Crystal record: Mg3BAsO3 (P63/mmc)

This crystal was derived from Ca3BAsO3 (P63/mmc; itself a constructed crystal) by replacing Ca by Mg.

VASP relaxed the cell in r2SCAN, with PBE PAW potentials (B, O, Mg, As), a 520 eV cutoff, Gaussian smearing of 0.02 eV. That geometry also served for the hybrid HSE06 (VASP). A copy was also relaxed with PBEsol (VASP).

Computing times, on virtual CPUs of a shared AMD EPYC server
Method | k-points | One run
r2SCAN (VASP) | 6×6×2 | 3.9 min on 1 CPU
PBEsol (VASP) | 6×6×2 | 92 s on 1 CPU
TPSS (VASP) | 6×6×2 | 7.8 min on 1 CPU
LMBJ (VASP) | 6×6×2 | 6.2 min on 1 CPU
HSEsol (VASP) | 4×4×1 | 2.9 min on 4 CPUs
HSE06 (VASP) | 4×4×1 | 2.8 min on 4 CPUs
One run is the wall time to compute the 16-atom cell from scratch, at fixed geometry with those k-points, plus any analysis of its bands, orbitals and charges, which differs between methods.

A machine-learned potential finds that this structure, once disturbed, distorts and gains at least 42 meV per atom.

The crystal is hexagonal (P63/mmc). Its primitive cell in POSCAR format:
Mg3BAsO3
1.0
4.8306 0 0
-2.4153 4.1835 0
0 0 10.6572
B O Mg As
2 6 6 2
Direct
0.3333 0.6667 0.25
0.6667 0.3333 0.75
0.4951 0.9901 0.25
0.5049 0.0099 0.75
0.5049 0.4951 0.75
0.4951 0.5049 0.25
0.0099 0.5049 0.25
0.9901 0.4951 0.75
0 0 0.25
0 0 0.75
0.3333 0.6667 0.613
0.6667 0.3333 0.387
0.6667 0.3333 0.113
0.3333 0.6667 0.887
0 0 0
0 0 0.5

Property | Method and value
Band gap (eV) | r2SCAN gives 1.35, HSE06 gives 1.50, PBEsol gives 0.77
Formation energy (eV/atom) | r2SCAN gives −2.110, PBEsol gives −1.949
Volume per atom (Å³) | r2SCAN gives 13.46, PBEsol gives 13.47
Harmonic-mean electron mass (m_e) | r2SCAN gives 0.147, PBEsol gives 0.099

In r2SCAN the gap is direct; the valence edge is mainly As p. LMBJ in the program VASP disagrees on the band gap, giving 1.95 eV.

At 0 K, PBEsol finds it unstable, with imaginary vibration at the zone centre (down to 253i cm⁻¹).